Relaxed structures from a DFT study of these cases:
- the etch step (*Ge)2(*GeH)SiH + H(g) → (*Ge)2SiH2 + *GeH• (H• breaking the Si-Ge dimer bond, from the Si side; Ge in place of three of the site's Si neighbours) on Si(100)-(2×1), with one H on each dimer atom
- the etch step H(g) → H (on the site's own Si), with the surface's Ge-Si parted (the first reaction of H• near the Si-Ge dimer bond of (*Ge)2(*GeH)SiH; Ge in place of three of the site's Si neighbours) on Si(100)-(2×1), with one H on each dimer atom

They can include metastable forms and reference structures, such as a clean host or a free molecule. Learned potentials proposed many of the starting structures, and made any amorphous part.

A slab (Ge3H25Si53, net moment 1 μB), relaxed in r2SCAN+rVV10 with the first 32 atoms held:
81
Lattice="10.8715 0 0 0 10.8715 0 0 0 25" pbc="T T F"
H 0.806 0.806 6.005
H 6.239 0.804 6
H 1.912 1.912 6.005
H 7.35 1.914 6
H 3.524 3.524 6.005
H 8.957 3.522 6
H 4.63 4.63 6.005
H 10.068 4.632 6
H 0.804 6.239 6
H 6.242 6.242 6.005
H 7.348 7.348 6.005
H 1.914 7.35 6
H 3.522 8.957 6
H 8.959 8.959 6.005
H 4.632 10.068 6
H 10.066 10.066 6.005
Si 0 0 6.928
Si 5.436 0 6.928
Si 2.718 2.718 6.928
Si 8.154 2.718 6.928
Si 0 5.436 6.928
Si 5.436 5.436 6.928
Si 2.718 8.154 6.928
Si 8.154 8.154 6.928
Si 4.077 1.359 8.287
Si 9.513 1.359 8.287
Si 1.359 4.077 8.287
Si 6.795 4.077 8.287
Si 4.077 6.795 8.287
Si 9.513 6.795 8.287
Si 1.359 9.513 8.287
Si 6.795 9.513 8.287
Si 8.128 0.026 9.644
Si 5.462 2.692 9.645
Si 10.866 2.735 9.642
Si 8.16 5.419 9.643
Si 2.695 5.458 9.647
Si 0.021 8.133 9.64
Si 5.419 8.159 9.642
Si 2.734 10.866 9.643
Si 4.081 4.073 10.922
Si 9.511 9.515 10.915
Si 1.382 1.383 10.957
Si 9.515 4.079 11.042
Si 6.77 6.772 10.957
Si 4.075 9.51 11.042
Si 6.795 1.359 11.093
Si 1.355 6.799 11.079
Si -0.001 0.007 12.231
Si 8.147 8.154 12.231
Si 2.764 2.742 12.291
Si 5.411 5.39 12.292
Si 10.835 5.444 12.447
Si 2.71 8.191 12.447
Si 8.19 2.724 12.459
Si 5.43 10.835 12.459
Si 9.589 1.28 13.724
Si 4.005 1.369 13.728
Si 6.785 4.148 13.728
Si 9.436 6.879 13.715
Si 6.874 9.436 13.724
Si 1.275 9.588 13.715
Ge 1.391 4.029 13.769
Ge 4.125 6.763 13.768
Si 10.359 8.666 14.934
Si 8.657 10.368 14.935
Si 2.203 0.481 14.958
Si 0.489 2.172 14.98
Si 7.673 5.951 14.958
Si 5.982 7.665 14.98
Ge 5.431 2.722 15.052
Si 2.661 5.493 15.146
H 1.71 6.444 15.794
H 6.301 1.852 15.987
H 3.386 4.767 16.225
H 2.588 0.086 16.345
H 8.068 5.566 16.345
H 10.731 8.294 16.33
H 8.286 10.739 16.332
H 0.105 2.53 16.377
H 5.623 8.049 16.377
